Relaxed structures from a DFT study of these cases:
- an O vacancy with added N near the interface of amorphous HfO2 on amorphous In3GaZn2O8
- an O vacancy near the interface of amorphous HfO2 on amorphous In3GaZn2O8

They can include metastable forms and reference structures, such as a clean host or a free molecule. Learned potentials proposed many of the starting structures, and made any amorphous part.

A periodic cell (Ga10Hf40In30NO159Zn20, charge +3, net moment 2 μB), relaxed in r2SCAN:
260
Lattice="11 0 0 0 11 0 0 0 26.6804" pbc="T T T"
N 5.277 0.525 0.11
O 6.175 8.325 0.055
In 1.659 9.225 0.24
O 4.272 5.782 0.322
Ga 0.76 4.043 0.744
O 3.503 8.362 0.683
O 5.925 10.68 0.847
In 9.568 1.696 0.918
O 10.458 5.404 0.929
O 0.349 7.757 1.126
Zn 4.995 2.393 1.183
O 6.932 5.139 1.457
Zn 6.801 7.119 1.451
O 8.733 7.379 1.591
O 0.487 2.524 1.838
In 9.818 9.199 1.913
O 0.775 10.152 1.943
O 1.819 4.93 2.108
In 1.81 0.935 2.182
In 3.622 6.283 2.173
In 4.71 9.312 2.186
In 8.835 5.223 2.337
O 9.086 0.109 2.376
O 3.478 2.176 2.373
Ga 0.68 6.418 2.429
O 9.066 3.082 2.648
Zn 7.269 0.511 2.814
O 6.151 2.137 2.782
O 5.343 7.438 2.805
Zn 6.184 4.084 2.989
O 3.187 10.449 3.027
O 2.12 7.307 3.226
Zn 3.02 3.67 3.507
O 4.522 4.912 3.591
O 5.879 10.416 3.595
Zn 4.519 0.976 3.744
O 10.413 5.883 3.694
In 1.651 9.205 3.843
In 10.989 3.334 3.895
O 10.419 8.992 3.986
O 7.526 5.183 4.072
O 0.707 1.212 4.17
Zn 8.124 2.514 4.273
In 10.015 0.003 4.631
In 5.728 6.509 4.739
O 8.049 0.604 4.916
O 7.417 7.877 4.862
O 1.8 3.706 4.997
In 9.448 7.297 4.974
O 3.615 1.348 5.366
In 6.742 9.721 5.437
O 9.639 3.484 5.469
O 7.009 3.013 5.812
O 3.857 6.842 5.776
Ga 7.948 4.643 5.852
O 1.935 9.091 5.875
In 1.644 1.49 6.164
In 2.63 5.197 6.311
O 6.316 5.484 6.444
O 4.803 9.63 6.37
O 10.85 0.191 6.541
Ga 3.445 8.382 6.692
O 9.857 8.356 6.685
Ga 4.272 0.371 6.805
O 9.113 5.713 6.836
Zn 5.462 3.498 6.983
In 7.604 1.372 7.092
Zn 0.467 9.324 7.085
O 7.514 10.307 7.248
O 0.974 5.625 7.407
O 5.539 1.498 7.461
In 10.533 4.067 7.604
O 3.806 4.169 7.6
O 2.726 0.377 7.766
O 0.898 2.433 7.913
Ga 9.135 7.254 7.935
O 9.101 2.407 8.046
Zn 6.348 6.098 8.224
O 2.981 8.112 8.484
In 10.413 0.685 8.562
O 7.521 7.57 8.738
O 6.378 4.099 8.805
Zn 1.377 6.71 9
O 0.589 9.849 8.961
In 7.056 9.677 9.162
O 10.388 7.088 9.257
Zn 2.117 2.16 9.401
Zn 5.41 1.293 9.466
In 2.704 10.034 9.464
O 7.313 1.197 9.644
O 4.946 10.38 9.614
O 9.966 4.367 9.695
In 4.373 4.467 9.663
O 9.104 10.072 9.722
In 8.025 3.367 9.787
O 5.317 6.429 9.839
O 4.019 2.462 9.925
O 2.66 5.662 10.168
Ga 10.546 8.841 10.294
O 10.449 1.305 10.505
O 2.306 0.602 10.732
In 3.686 7.407 10.68
Ga 9.763 5.983 10.769
O 1.268 7.887 10.778
In 8.575 0.597 11.232
O 1.64 3.074 11.171
O 7.982 5.3 11.186
In 6.96 7.083 11.173
O 6.596 9.107 11.175
O 9.143 7.72 11.321
In 10.61 3.114 11.632
O 3.45 9.218 11.589
Ga 5.104 10.14 11.613
Zn 0.769 0.432 11.837
O 8.502 2.722 11.77
In 3.57 1.976 11.972
O 4.044 4.131 12.066
In 2.03 4.906 12.068
O 10.843 5.282 12.14
O 10.829 9.74 12.075
O 5.441 0.917 12.213
O 5.197 6.871 12.508
In 1.36 8.391 12.813
Zn 8.083 4.27 12.907
O 8.05 10.712 12.993
O 10.813 1.541 13.143
In 9.118 8.832 13.106
Ga 4.962 5.189 13.22
O 2.271 6.528 13.426
O 2.618 1.027 13.591
O 6.395 4.191 13.736
O 5.178 9.883 13.662
O 1.205 3.944 13.914
O 7.651 7.646 13.935
O 10.666 7.597 13.919
Zn 5.798 8.06 14.004
Hf 6.373 0.428 14.188
O 9.255 4.665 14.379
Hf 0.058 5.679 14.362
Zn 3.375 10.398 14.386
Zn 9.792 0.753 14.662
Hf 1.179 2.084 14.675
O 2.235 8.809 14.73
O 5.219 1.967 15.03
O 4.334 5.328 14.983
O 0.509 0.007 15.373
O 8.108 0.37 15.363
Hf 3.123 6.972 15.358
Zn 8.286 6.741 15.477
O 10.416 2.449 15.674
Hf 5.851 3.922 15.696
O 4.867 8.022 15.701
O 1.512 5.864 15.92
O 2.479 2.426 16.213
O 10.008 5.999 16.247
O 5.842 10.785 16.156
O 7.52 2.796 16.292
O 7.021 5.433 16.342
Hf 9.25 3.924 16.371
O 3.141 10.733 16.366
Hf 1.334 9.768 16.631
Hf 4.354 1.269 16.777
O 7.644 7.951 17.003
Hf 5.841 8.973 17.227
Hf 7.84 0.922 17.262
O 4.725 3.45 17.32
O 2.51 7.824 17.305
O 10.825 8.296 17.316
O 0.106 4.122 17.599
O 9.568 10.684 17.628
Hf 0.594 6.409 17.653
Hf 1.968 3.303 17.909
O 5.966 1.315 18.248
O 8.622 4.625 18.206
O 9.192 2.03 18.331
Hf 7.076 6.01 18.314
Hf 9.069 8.813 18.27
O 5.299 7.322 18.362
O 7.28 10.079 18.445
O 1.361 10.611 18.5
O 3.369 1.898 18.647
O 2.187 5.169 18.73
O 4.633 9.808 18.743
O 0.846 2.089 19.076
Hf 3.508 8.072 19.139
Hf 10.468 0.512 19.281
Hf 5.215 3.009 19.355
Hf 10.037 3.648 19.409
O 6.073 4.779 19.43
O 8.335 7.185 19.446
O 10.658 5.859 19.521
O 1.446 7.695 19.725
O 10.12 9.38 19.916
Hf 2.597 0.556 20.013
Hf 6.212 0.002 20.064
O 6.776 2.236 20.474
Hf 1.518 5.761 20.612
O 3.672 6.671 20.601
O 4.547 1.056 20.704
O 2.954 9.57 20.718
O 9.863 1.946 20.755
O 8.713 4.467 20.752
O 0.734 0.109 20.992
O 0.525 3.985 21.003
O 7.991 10.862 20.951
O 4.268 3.703 21.065
Hf 9.286 6.353 21.106
Hf 0.725 9.031 21.174
O 2.325 1.909 21.581
O 5.845 9.612 21.606
Hf 7.471 3.385 21.898
O 0.098 6.981 21.901
Hf 0.39 2.136 22.014
O 7.973 7.614 22.044
Hf 4.42 5.514 22.103
O 6.421 5.079 22.412
Hf 7.941 9.591 22.417
Hf 4.095 2.208 22.549
O 2.303 5.666 22.5
Hf 4.061 9.115 22.522
O 10.04 9.409 22.721
O 1.991 8.592 22.837
O 4.017 0.079 23.063
O 8.883 5.433 23.058
O 4.925 7.308 23.113
O 6.134 2.203 23.228
O 8.785 2.635 23.308
O 4.059 4.091 23.568
O 0.524 0.657 23.681
Hf 7.204 6.574 23.702
O 0.342 3.246 23.759
Hf 1.355 6.903 23.756
O 7.057 8.665 24.23
O 8.326 10.866 24.162
O 3.006 1.925 24.427
Hf 9.685 4.263 24.504
Hf 10.383 10.238 24.538
Hf 7.484 1.836 24.698
O 3.883 9.176 24.734
O 10.968 5.901 24.917
Hf 3.747 0.161 25.04
O 5.751 5.882 25.039
O 2.863 6.411 25
Hf 1.011 1.936 25.241
O 0.474 8.534 25.208
O 5.778 0.42 25.439
O 8.386 6.319 25.431
O 7.995 3.588 25.489
Hf 3.744 4.41 25.501
Hf 4.54 7.435 25.645
Hf 7.375 9.775 25.875
O 10.723 0.542 26.11
O 10.509 3.137 26.176
O 5.219 3.238 26.22
O 2.088 3.564 26.231
Zn 6.661 4.703 26.311
Hf 9.999 7.075 26.3
O 9.203 9.133 26.271
O 2.274 0.245 26.408
O 7.956 0.889 26.489

A periodic cell (Ga10Hf40In30NO159Zn20, charge -1), relaxed in r2SCAN:
260
Lattice="11 0 0 0 11 0 0 0 26.6804" pbc="T T T"
In 1.805 9.203 0.239
O 4.344 5.75 0.356
N 3.767 0.243 0.66
Ga 0.828 4.086 0.74
O 3.565 8.254 0.67
O 10.434 5.451 0.901
In 9.682 1.835 0.98
Zn 4.842 1.802 1.077
O 0.356 7.798 1.126
O 6.766 9.854 1.262
O 7.037 5.462 1.405
Zn 6.86 7.589 1.601
In 9.888 9.375 1.81
O 0.608 2.598 1.903
O 1.91 5.097 1.948
O 0.901 10.234 1.851
Zn 5.731 4.137 2.005
In 4.706 9.749 2.025
Zn 7.206 0.517 2.105
In 2.062 0.981 2.078
In 3.674 6.59 2.111
O 8.722 7.622 2.248
O 9.2 0.274 2.426
O 6.396 2.317 2.376
In 8.834 5.276 2.384
Ga 0.716 6.469 2.423
O 3.583 2.329 2.652
O 9.124 3.184 2.769
O 5.291 7.786 2.836
O 2.101 7.378 3.268
Zn 3.016 3.973 3.394
O 4.652 5.092 3.358
O 3.12 10.505 3.362
O 5.799 10.873 3.607
O 10.513 5.857 3.661
Zn 7.594 2.448 3.901
In 1.606 9.249 3.903
Zn 4.325 1.056 3.982
In 10.96 3.476 3.993
O 10.439 9.184 3.97
O 0.651 1.389 4.301
O 7.873 5.653 4.268
In 9.947 0.198 4.51
In 9.143 7.483 4.505
In 5.744 6.572 4.646
O 8.024 0.738 4.931
O 1.81 4.031 4.859
O 7.194 8.109 4.995
In 6.597 9.992 5.329
O 3.501 1.508 5.615
O 7.01 3.097 5.651
O 9.763 3.7 5.677
Ga 8.05 4.66 5.848
O 3.843 6.905 5.771
O 1.863 9.129 5.965
In 1.516 1.322 6.247
In 2.586 5.293 6.311
O 6.251 5.464 6.347
O 4.729 9.751 6.429
O 10.691 0.078 6.533
O 9.831 7.938 6.459
Ga 3.424 8.439 6.686
In 7.632 1.467 6.926
Zn 5.448 3.575 6.858
Ga 4.225 0.46 6.958
Zn 0.221 9.173 6.97
O 7.478 10.395 7.203
O 5.579 1.579 7.451
O 8.72 5.335 7.482
O 0.964 5.587 7.516
O 3.782 4.199 7.551
In 10.514 4.029 7.686
O 2.671 0.381 7.912
Ga 9.084 7.102 7.872
O 0.819 2.343 7.955
O 9.056 2.33 8.106
Zn 6.444 6.017 8.141
O 3.014 8.08 8.501
In 10.305 0.591 8.569
O 7.503 7.607 8.726
O 6.337 4.03 8.804
O 0.489 9.741 8.872
Zn 1.36 6.707 9.041
In 7.012 9.724 9.088
O 10.321 7.049 9.253
Zn 2.089 2.039 9.392
Zn 5.425 1.334 9.455
In 2.592 9.936 9.488
In 4.346 4.434 9.583
O 4.909 10.41 9.6
O 9.052 10.041 9.741
O 7.28 1.166 9.752
In 8.011 3.34 9.778
O 10.025 4.256 9.812
O 5.343 6.371 9.757
O 3.974 2.434 9.914
O 2.676 5.653 10.206
Ga 10.476 8.79 10.266
O 10.437 1.231 10.521
In 3.771 7.37 10.633
O 1.239 7.907 10.731
O 2.277 0.515 10.768
Ga 9.771 5.925 10.774
In 6.989 7.078 11.015
O 6.567 9.092 11.125
O 1.643 3.017 11.187
O 7.98 5.27 11.169
In 8.557 0.567 11.277
O 9.132 7.673 11.345
In 10.608 3.063 11.631
O 3.459 9.149 11.576
Ga 5.088 10.135 11.571
O 8.496 2.7 11.792
Zn 0.738 0.382 11.868
In 3.545 1.948 11.96
O 4.048 4.085 12.087
In 2.042 4.855 12.08
O 10.806 9.685 12.074
O 5.406 0.895 12.235
O 10.862 5.27 12.165
O 5.256 6.817 12.454
In 1.363 8.335 12.781
Zn 8.086 4.253 12.913
O 8.039 10.663 13.031
In 9.126 8.786 13.128
O 10.789 1.496 13.163
Ga 4.985 5.156 13.213
O 2.264 6.485 13.425
O 2.597 0.99 13.576
O 5.174 9.845 13.64
O 6.406 4.157 13.757
O 1.208 3.893 13.927
O 10.686 7.563 13.928
Zn 5.812 8.022 13.94
O 7.672 7.658 14.021
Hf 6.353 0.4 14.199
Zn 3.372 10.365 14.347
O 9.266 4.625 14.391
Hf 0.073 5.644 14.375
Zn 9.783 0.7 14.703
Hf 1.176 2.035 14.686
O 2.253 8.77 14.687
O 4.331 5.31 14.968
O 5.221 1.936 15.057
O 8.076 0.408 15.392
Hf 3.118 6.962 15.37
O 0.478 10.923 15.374
Zn 8.31 6.718 15.532
O 10.426 2.404 15.678
Hf 5.837 3.905 15.727
O 4.891 7.97 15.659
O 1.526 5.828 15.925
O 5.831 10.742 16.136
O 2.469 2.393 16.211
O 10.034 5.977 16.248
O 7.51 2.808 16.332
O 3.107 10.738 16.292
Hf 9.277 3.887 16.39
O 6.972 5.45 16.356
Hf 1.369 9.727 16.657
Hf 4.35 1.219 16.815
O 7.665 7.945 17.027
Hf 5.824 8.926 17.177
Hf 7.812 0.925 17.308
O 4.69 3.403 17.312
O 2.507 7.827 17.291
O 10.811 8.296 17.384
O 0.133 4.098 17.591
Hf 0.65 6.428 17.679
O 9.501 10.669 17.66
Hf 2.012 3.313 17.901
O 9.243 2.059 18.248
O 8.633 4.638 18.189
O 5.956 1.265 18.267
Hf 7.082 6.007 18.33
Hf 9.049 8.794 18.343
O 5.322 7.365 18.398
O 4.521 9.886 18.509
O 7.247 10.028 18.504
O 1.306 10.663 18.461
O 3.373 1.883 18.654
O 2.207 5.161 18.724
O 0.896 2.125 19.12
Hf 10.503 0.541 19.223
O 6.002 4.784 19.336
Hf 5.254 2.968 19.409
Hf 10.042 3.663 19.408
Hf 3.626 8.137 19.35
O 10.683 5.871 19.489
O 8.35 7.161 19.475
O 1.506 7.698 19.727
O 10.027 9.451 20.025
Hf 5.957 10.699 20.036
Hf 2.531 0.644 20.07
O 6.838 2.343 20.466
Hf 1.554 5.763 20.626
O 4.536 1.009 20.694
O 9.814 1.917 20.69
O 8.71 4.464 20.722
O 3.658 6.572 20.652
O 2.756 9.678 20.714
O 5.151 9.027 20.87
O 0.668 0.159 20.982
O 0.478 4.006 20.998
O 4.326 3.63 21.122
Hf 9.329 6.311 21.127
Hf 0.758 9.053 21.204
O 7.396 10.636 21.391
O 2.317 1.903 21.696
O 0.146 6.951 21.881
Hf 0.32 2.146 22.027
Hf 7.507 3.376 21.966
O 8.112 7.623 22.061
Hf 4.44 5.425 22.185
O 6.458 5.104 22.348
O 2.309 5.544 22.497
Hf 4.168 2.096 22.645
Hf 4.023 9.052 22.579
Hf 8.351 9.539 22.652
O 2.073 8.479 22.805
O 10.363 9.402 22.851
O 8.88 5.379 23.053
O 4.197 10.99 23.064
O 5.016 7.26 23.154
O 6.21 2.233 23.254
O 8.901 2.578 23.277
O 0.369 0.815 23.624
O 4.098 3.988 23.623
Hf 7.226 6.58 23.711
O 0.448 3.308 23.753
Hf 1.422 6.789 23.794
O 7.298 8.659 24.158
O 8.646 10.864 24.324
Hf 9.698 4.18 24.494
O 3.18 1.825 24.564
Hf 7.538 1.637 24.739
O 4.041 9.06 24.743
Hf 10.757 10.243 24.748
O 0.007 5.801 24.869
O 5.782 5.684 24.964
O 2.916 6.251 24.983
Hf 3.937 0.029 25.218
O 6.027 0.187 25.233
Hf 1.119 1.96 25.166
O 0.545 8.287 25.198
O 1.845 10.608 25.333
O 8.011 3.489 25.45
O 8.456 6.269 25.433
Hf 3.893 4.314 25.599
Hf 4.619 7.324 25.63
Hf 7.354 9.78 25.973
O 10.833 0.691 26.234
O 10.598 3.21 26.175
Hf 10.139 7.041 26.219
O 2.172 3.513 26.261
Zn 6.93 4.829 26.284
O 9.348 9.11 26.341
O 6.325 8.019 26.411
O 5.28 3.308 26.644
O 7.983 0.983 26.677

A periodic cell (Ga10Hf40In30NO159Zn20, charge +2, net moment 1 μB), relaxed in r2SCAN:
260
Lattice="11 0 0 0 11 0 0 0 26.6804" pbc="T T T"
In 1.726 9.272 0.201
O 4.361 5.823 0.317
O 3.084 0.345 0.351
N 4.432 0.266 0.582
Ga 0.857 4.031 0.712
O 3.528 8.371 0.747
O 10.476 5.331 0.839
In 9.537 1.96 1.1
O 0.417 7.777 1.129
Zn 4.974 2.075 1.255
O 6.891 9.912 1.297
O 7.03 5.312 1.399
Zn 6.859 7.37 1.357
O 8.813 7.451 1.588
In 9.822 9.343 1.811
O 0.539 2.634 1.948
O 1.954 5.048 1.923
O 0.83 10.211 1.939
In 3.697 6.548 2.101
In 4.877 9.58 2.096
In 8.889 5.332 2.33
Zn 7.24 0.417 2.438
In 1.826 1.01 2.375
Ga 0.779 6.439 2.395
O 9.232 0.291 2.464
O 6.489 2.313 2.504
O 3.545 2.224 2.622
Zn 6.018 4.184 2.554
O 9.114 3.24 2.798
O 5.417 7.637 2.751
O 3.17 10.432 3.152
O 2.151 7.303 3.297
Zn 3.041 3.917 3.376
O 4.636 5.078 3.472
O 10.519 5.923 3.627
O 5.806 10.776 3.675
In 1.603 9.191 3.797
O 10.339 9.071 3.92
Zn 4.286 0.911 3.998
In 10.981 3.491 4.037
Zn 7.755 2.49 4.052
O 7.893 5.643 4.236
O 0.677 1.314 4.287
In 9.951 0.101 4.564
In 5.77 6.644 4.692
In 9.241 7.385 4.699
O 1.832 4.054 4.817
O 7.299 8.156 4.829
O 8.039 0.736 4.964
In 6.656 9.964 5.431
O 3.477 1.406 5.604
O 7.018 3.134 5.721
O 9.749 3.682 5.655
O 3.845 6.965 5.691
O 1.857 9.277 5.838
Ga 8.053 4.696 5.897
In 1.53 1.165 6.302
In 2.611 5.33 6.283
O 6.322 5.571 6.376
O 4.757 9.742 6.408
O 10.678 0.044 6.537
O 9.877 7.961 6.57
Ga 3.382 8.491 6.613
Zn 5.473 3.603 6.923
Ga 4.245 0.433 7.008
In 7.622 1.472 7.018
Zn 0.317 9.161 7.033
O 7.53 10.392 7.251
O 5.569 1.592 7.453
O 3.824 4.291 7.54
O 8.818 5.34 7.47
O 0.983 5.582 7.482
In 10.572 4.008 7.697
O 2.698 0.289 7.949
O 0.849 2.292 7.946
Ga 9.128 7.079 7.969
O 9.098 2.358 8.098
Zn 6.334 6.089 8.201
O 2.862 8.091 8.332
In 10.294 0.586 8.589
O 6.331 4.102 8.809
O 7.518 7.586 8.755
O 0.48 9.772 8.888
Zn 1.449 6.738 9.011
In 7.023 9.695 9.129
O 10.403 7.049 9.302
Zn 2.105 1.964 9.4
Zn 5.434 1.343 9.49
In 4.31 4.474 9.609
In 2.608 9.805 9.571
O 4.982 10.406 9.592
O 7.306 1.236 9.698
In 8.019 3.395 9.77
O 10.05 4.269 9.815
O 5.267 6.44 9.843
O 9.046 10.05 9.758
O 3.976 2.453 9.893
O 2.633 5.666 10.25
Ga 10.494 8.815 10.288
O 10.441 1.223 10.532
O 1.326 8.038 10.732
O 2.308 0.475 10.768
Ga 9.799 5.931 10.799
In 7.002 7.078 11.025
In 3.747 7.222 11.1
O 1.652 2.983 11.206
O 8.001 5.276 11.168
O 6.634 9.102 11.188
In 8.536 0.595 11.265
O 9.158 7.679 11.351
In 10.606 3.055 11.606
O 3.539 9.178 11.605
Ga 5.144 10.145 11.57
O 8.497 2.713 11.776
Zn 0.76 0.397 11.872
In 3.558 1.937 11.948
O 4.058 4.097 12.074
In 2.027 4.812 12.123
O 10.796 9.71 12.101
O 5.438 0.911 12.217
O 10.867 5.265 12.195
O 5.376 6.783 12.541
In 1.329 8.36 12.811
Zn 8.052 4.234 12.902
O 8.055 10.713 13.037
In 9.121 8.816 13.122
O 10.808 1.525 13.161
O 2.577 6.61 13.211
Ga 4.987 5.118 13.252
O 2.604 1.006 13.579
O 5.201 9.875 13.675
O 6.393 4.096 13.777
O 10.699 7.524 13.904
O 1.225 3.944 13.965
Zn 5.864 8.066 13.973
O 7.711 7.697 14.058
Hf 6.364 0.433 14.204
Zn 3.376 10.376 14.333
O 9.189 4.618 14.414
Hf 10.972 5.606 14.389
Zn 9.775 0.73 14.675
Hf 1.179 2.048 14.687
O 2.232 8.78 14.699
O 4.316 5.293 14.993
O 5.186 1.934 15.072
Hf 3.143 6.98 15.338
O 8.084 0.411 15.391
O 0.476 10.956 15.378
Zn 8.286 6.704 15.545
O 10.423 2.437 15.66
Hf 5.816 3.892 15.744
O 4.892 7.985 15.657
O 1.489 5.918 15.842
O 2.463 2.391 16.225
O 5.859 10.775 16.177
O 9.995 5.956 16.274
O 3.11 10.73 16.291
O 7.476 2.787 16.352
Hf 9.235 3.864 16.413
O 6.96 5.435 16.366
Hf 1.36 9.735 16.632
Hf 4.338 1.214 16.826
O 7.639 7.937 17.033
Hf 5.818 8.939 17.175
Hf 7.787 0.903 17.3
O 4.676 3.407 17.338
O 2.527 7.822 17.298
O 10.809 8.29 17.368
O 0.132 4.104 17.594
O 9.482 10.66 17.649
Hf 0.645 6.423 17.652
Hf 2.006 3.313 17.908
O 9.244 2.06 18.221
O 8.601 4.621 18.218
O 5.944 1.272 18.31
Hf 7.056 6.012 18.328
Hf 9.04 8.785 18.314
O 5.3 7.366 18.387
O 4.493 9.887 18.513
O 7.23 10.019 18.509
O 1.288 10.645 18.465
O 3.359 1.888 18.665
O 2.203 5.178 18.716
O 0.89 2.112 19.128
Hf 10.479 0.539 19.201
Hf 3.595 8.117 19.282
Hf 5.236 2.996 19.403
Hf 10.025 3.659 19.395
O 5.973 4.816 19.365
O 10.668 5.865 19.488
O 8.339 7.162 19.466
O 1.473 7.688 19.709
Hf 2.497 0.642 20.042
O 9.976 9.448 20.023
Hf 5.923 10.704 20.008
O 6.798 2.42 20.515
Hf 1.527 5.756 20.617
O 4.514 1.033 20.697
O 9.79 1.912 20.672
O 3.634 6.619 20.688
O 2.744 9.672 20.696
O 8.723 4.467 20.75
O 5.142 9.019 20.868
O 0.641 0.152 20.974
O 0.485 3.986 20.986
O 4.27 3.675 21.124
Hf 9.302 6.318 21.098
Hf 0.73 9.041 21.142
O 7.362 10.674 21.358
O 2.3 1.863 21.718
O 0.112 6.931 21.878
Hf 0.291 2.145 21.987
Hf 7.468 3.465 21.986
O 8.037 7.579 22.053
Hf 4.385 5.454 22.195
O 6.396 5.181 22.373
O 2.272 5.574 22.513
Hf 3.953 9.065 22.483
Hf 4.171 2.116 22.566
Hf 8.285 9.5 22.554
O 1.99 8.521 22.787
O 10.311 9.332 22.784
O 4.368 10.945 23.042
O 8.834 5.347 23.102
O 6.2 2.299 23.29
O 8.897 2.608 23.27
O 4.861 7.374 23.293
O 0.308 0.796 23.624
O 4.024 3.97 23.622
O 0.438 3.319 23.732
Hf 7.23 6.595 23.776
Hf 1.346 6.822 23.776
O 7.335 8.673 24.165
O 8.658 10.858 24.212
O 3.131 1.673 24.475
Hf 9.716 4.198 24.512
Hf 10.574 10.178 24.609
Hf 7.616 1.69 24.667
O 10.963 5.825 24.905
O 3.643 9.197 24.886
O 5.731 5.722 24.969
O 2.836 6.285 25.007
Hf 4.193 0.069 25.1
O 6.184 0.196 25.126
Hf 1.183 1.957 25.077
O 0.554 8.353 25.196
O 8.069 3.496 25.526
O 8.412 6.336 25.469
Hf 3.872 4.385 25.568
Hf 4.5 7.404 25.582
O 0.8 0.096 25.988
Hf 7.42 9.817 25.982
O 10.624 2.893 26.169
O 2.177 3.501 26.21
Zn 6.741 4.657 26.291
Hf 10.077 7.069 26.303
O 9.408 9.216 26.286
O 5.236 3.179 26.422
O 6.187 8.169 26.371
O 8.241 0.919 26.537
